Relaxed structures from a DFT study of these cases:
- interstitial B in Ru (P63/mmc)
- a neutral Ru vacancy in Ru (P63/mmc)
- B trapped at a vacancy in Ru (P63/mmc)
- B migration by the interstitial mechanism in Ru (P63/mmc)

They can include metastable forms, forms that only their symmetry keeps from distorting, and reference structures, such as a clean host or a free molecule. Many lattices were held, and may come from another functional. Learned potentials proposed many of the starting structures, and made any amorphous part.

A supercell (1 B and 96 Ru atoms), relaxed in r2SCAN:
97
Lattice="10.8188 0 0 -5.4094 9.3694 0 0 0 12.783" pbc="T T T"
Ru 2.704 1.676 1.002
Ru -4.156 8.532 1.002
Ru -1.254 8.532 1.002
Ru -0.024 1.575 1.051
Ru 5.433 1.575 1.051
Ru 8.114 1.559 1.065
Ru -1.351 3.905 1.065
Ru 1.358 3.905 1.064
Ru 4.051 3.905 1.065
Ru 6.76 3.905 1.065
Ru -2.705 6.219 1.051
Ru 2.705 6.246 1.063
Ru 0.003 6.251 1.064
Ru 5.406 6.251 1.064
Ru 1.35 8.583 1.064
Ru 4.059 8.583 1.064
B 2.705 0 2.131
Ru 6.76 0.786 3.197
Ru 9.468 0.786 3.197
Ru -0.004 3.119 3.197
Ru 5.413 3.119 3.197
Ru 8.114 3.123 3.198
Ru 2.705 3.15 3.21
Ru -1.358 5.465 3.197
Ru 1.35 5.464 3.196
Ru 4.059 5.464 3.196
Ru 6.767 5.465 3.197
Ru 0.023 7.794 3.211
Ru 2.705 7.81 3.196
Ru 5.386 7.794 3.211
Ru 1.254 0.838 3.26
Ru 4.156 0.838 3.26
Ru -2.705 7.694 3.26
Ru 2.705 1.574 5.344
Ru 8.114 1.56 5.33
Ru -1.351 3.905 5.33
Ru 1.351 3.909 5.331
Ru 4.058 3.909 5.331
Ru 6.76 3.905 5.33
Ru 0.003 6.243 5.331
Ru 2.704 6.246 5.321
Ru 5.406 6.243 5.331
Ru -4.068 8.582 5.344
Ru -1.342 8.582 5.344
Ru 1.357 8.587 5.331
Ru 4.052 8.587 5.331
Ru -0.018 1.572 5.364
Ru 5.428 1.572 5.364
Ru -2.705 6.225 5.364
Ru 1.35 0.782 7.46
Ru 4.059 0.782 7.46
Ru 6.766 0.78 7.461
Ru 9.462 0.78 7.461
Ru -0.002 3.127 7.461
Ru 2.705 3.127 7.457
Ru 5.411 3.127 7.461
Ru 8.114 3.123 7.458
Ru -1.35 5.462 7.461
Ru 1.354 5.466 7.457
Ru 4.055 5.466 7.457
Ru 6.759 5.463 7.461
Ru -2.705 7.806 7.46
Ru 0.003 7.806 7.457
Ru 2.705 7.806 7.457
Ru 5.406 7.806 7.457
Ru -0.004 1.564 9.588
Ru 2.704 1.564 9.585
Ru 5.413 1.564 9.588
Ru 8.114 1.563 9.588
Ru -1.354 3.903 9.588
Ru 1.349 3.907 9.584
Ru 4.059 3.907 9.584
Ru 6.763 3.903 9.588
Ru -2.705 6.242 9.588
Ru 0.001 6.243 9.584
Ru 2.704 6.246 9.587
Ru 5.408 6.243 9.584
Ru -4.059 8.588 9.585
Ru -1.351 8.588 9.585
Ru 1.356 8.589 9.584
Ru 4.053 8.589 9.584
Ru 1.341 0.787 11.7
Ru 4.068 0.787 11.7
Ru 6.766 0.782 11.713
Ru 9.462 0.782 11.713
Ru -0.004 3.126 11.713
Ru 2.704 3.144 11.681
Ru 5.413 3.126 11.713
Ru 8.114 3.123 11.724
Ru -1.352 5.461 11.713
Ru 1.351 5.465 11.714
Ru 4.058 5.465 11.715
Ru 6.761 5.461 11.714
Ru -2.705 7.796 11.7
Ru 0.018 7.797 11.68
Ru 2.704 7.81 11.714
Ru 5.391 7.798 11.68

A supercell (95 Ru atoms), relaxed in r2SCAN:
95
Lattice="10.8188 0 0 -5.4094 9.3694 0 0 0 12.783" pbc="T T T"
Ru 2.694 1.559 1.065
Ru 5.408 1.562 1.065
Ru 8.123 1.559 1.065
Ru -1.345 3.897 1.065
Ru 1.344 3.897 1.065
Ru 4.057 3.904 1.065
Ru 6.76 3.904 1.065
Ru -2.706 6.247 1.065
Ru 2.704 6.247 1.065
Ru 5.409 6.246 1.065
Ru -0.001 6.253 1.065
Ru -4.061 8.599 1.065
Ru -1.348 8.586 1.065
Ru 1.346 8.585 1.065
Ru 4.058 8.599 1.065
Ru 1.32 0.799 3.183
Ru 4.061 0.779 3.194
Ru 6.756 0.779 3.194
Ru 9.497 0.799 3.184
Ru -0.001 3.087 3.184
Ru 2.698 3.12 3.181
Ru 5.408 3.123 3.199
Ru 8.119 3.12 3.181
Ru -1.354 5.47 3.194
Ru 1.352 5.471 3.194
Ru 4.056 5.465 3.199
Ru 6.76 5.466 3.199
Ru -2.702 7.805 3.194
Ru -0.001 7.808 3.201
Ru 2.7 7.805 3.194
Ru 5.408 7.815 3.181
Ru -0.001 1.562 5.323
Ru 2.699 1.558 5.315
Ru 5.408 1.562 5.329
Ru 8.118 1.558 5.315
Ru -1.347 3.902 5.315
Ru 1.345 3.902 5.315
Ru 4.052 3.902 5.324
Ru 6.765 3.902 5.324
Ru -2.706 6.246 5.329
Ru -0.001 6.245 5.325
Ru 2.704 6.246 5.329
Ru 5.408 6.251 5.324
Ru -4.057 8.595 5.315
Ru -1.355 8.59 5.325
Ru 1.353 8.589 5.325
Ru 4.055 8.595 5.315
Ru 1.351 0.781 7.457
Ru 4.053 0.783 7.457
Ru 6.763 0.782 7.457
Ru 9.465 0.781 7.457
Ru -0.001 3.124 7.457
Ru 2.698 3.12 7.457
Ru 5.408 3.123 7.457
Ru 8.119 3.12 7.457
Ru -1.353 5.463 7.457
Ru 1.351 5.463 7.457
Ru 4.056 5.466 7.457
Ru 6.761 5.466 7.457
Ru -2.708 7.81 7.457
Ru -0.001 7.808 7.457
Ru 2.706 7.809 7.457
Ru 5.408 7.814 7.457
Ru -0.001 1.562 9.59
Ru 2.699 1.558 9.598
Ru 5.408 1.563 9.585
Ru 8.118 1.558 9.598
Ru -1.347 3.902 9.599
Ru 1.345 3.902 9.598
Ru 4.052 3.902 9.589
Ru 6.765 3.902 9.589
Ru -2.707 6.246 9.585
Ru -0.001 6.245 9.588
Ru 2.704 6.246 9.585
Ru 5.408 6.251 9.589
Ru -4.057 8.595 9.598
Ru -1.355 8.59 9.588
Ru 1.353 8.59 9.588
Ru 4.055 8.595 9.598
Ru 1.32 0.799 11.729
Ru 4.061 0.78 11.719
Ru 6.756 0.779 11.719
Ru 9.497 0.799 11.73
Ru -0.001 3.087 11.73
Ru 2.698 3.12 11.733
Ru 5.408 3.124 11.714
Ru 8.119 3.12 11.733
Ru -1.354 5.47 11.719
Ru 1.352 5.471 11.719
Ru 4.056 5.465 11.714
Ru 6.76 5.466 11.715
Ru -2.702 7.805 11.719
Ru -0.001 7.808 11.712
Ru 2.7 7.805 11.719
Ru 5.409 7.815 11.733

A supercell (1 B and 95 Ru atoms), relaxed in r2SCAN:
96
Lattice="10.8188 0 0 -5.4094 9.3694 0 0 0 12.783" pbc="T T T"
Ru 2.713 1.556 1.065
Ru 5.373 1.564 1.065
Ru 8.093 1.578 1.065
B -0.546 1.882 1.064
Ru -1.378 3.914 1.065
Ru 1.367 3.894 1.065
Ru 4.05 3.906 1.065
Ru 6.759 3.905 1.065
Ru -0.003 6.244 1.065
Ru 2.698 6.25 1.065
Ru 5.404 6.25 1.065
Ru -2.726 6.275 1.065
Ru -4.049 8.583 1.065
Ru -1.344 8.583 1.065
Ru 1.352 8.591 1.065
Ru 4.071 8.579 1.065
Ru 9.504 0.802 3.146
Ru -0.001 3.079 3.146
Ru 1.339 0.787 3.182
Ru 4.061 0.774 3.2
Ru 6.757 0.783 3.193
Ru 2.706 3.118 3.192
Ru 5.405 3.125 3.199
Ru 8.104 3.128 3.204
Ru -1.358 5.467 3.193
Ru 1.352 5.465 3.194
Ru 4.053 5.467 3.2
Ru 6.757 5.468 3.199
Ru -2.698 7.806 3.2
Ru 0.005 7.804 3.199
Ru 2.704 7.807 3.194
Ru 5.413 7.808 3.192
Ru 0 1.561 5.305
Ru 2.704 1.557 5.318
Ru 5.41 1.56 5.329
Ru 8.12 1.556 5.318
Ru -1.345 3.9 5.319
Ru 1.347 3.899 5.314
Ru 4.053 3.9 5.324
Ru 6.764 3.902 5.327
Ru -2.704 6.245 5.329
Ru 0.002 6.242 5.327
Ru 2.704 6.246 5.328
Ru 5.411 6.25 5.324
Ru -4.054 8.591 5.319
Ru -1.349 8.586 5.327
Ru 1.356 8.588 5.327
Ru 4.058 8.595 5.315
Ru 1.35 0.781 7.457
Ru 4.057 0.781 7.457
Ru 6.766 0.781 7.457
Ru 9.472 0.779 7.457
Ru 0.003 3.118 7.457
Ru 2.699 3.118 7.456
Ru 5.409 3.122 7.457
Ru 8.121 3.118 7.457
Ru -1.351 5.46 7.456
Ru 1.355 5.46 7.457
Ru 4.057 5.464 7.457
Ru 6.763 5.465 7.457
Ru -2.706 7.806 7.457
Ru 0.005 7.804 7.457
Ru 2.71 7.807 7.457
Ru 5.41 7.813 7.457
Ru 0 1.561 9.608
Ru 2.703 1.557 9.595
Ru 5.41 1.56 9.584
Ru 8.12 1.556 9.595
Ru -1.346 3.9 9.595
Ru 1.347 3.9 9.598
Ru 4.053 3.9 9.589
Ru 6.764 3.902 9.586
Ru -2.704 6.245 9.584
Ru 0.002 6.242 9.587
Ru 2.704 6.246 9.585
Ru 5.411 6.25 9.589
Ru -4.054 8.591 9.594
Ru -1.349 8.586 9.586
Ru 1.356 8.588 9.587
Ru 4.058 8.595 9.598
Ru 1.339 0.788 11.731
Ru 4.061 0.774 11.713
Ru 6.757 0.783 11.72
Ru 2.706 3.118 11.721
Ru 5.404 3.125 11.714
Ru 8.104 3.128 11.709
Ru -1.358 5.467 11.72
Ru 1.352 5.465 11.72
Ru 4.053 5.466 11.713
Ru 6.757 5.468 11.714
Ru -2.698 7.807 11.713
Ru 0.005 7.804 11.714
Ru 2.704 7.807 11.719
Ru 5.413 7.808 11.721
Ru 9.504 0.802 11.767
Ru -0.001 3.079 11.767
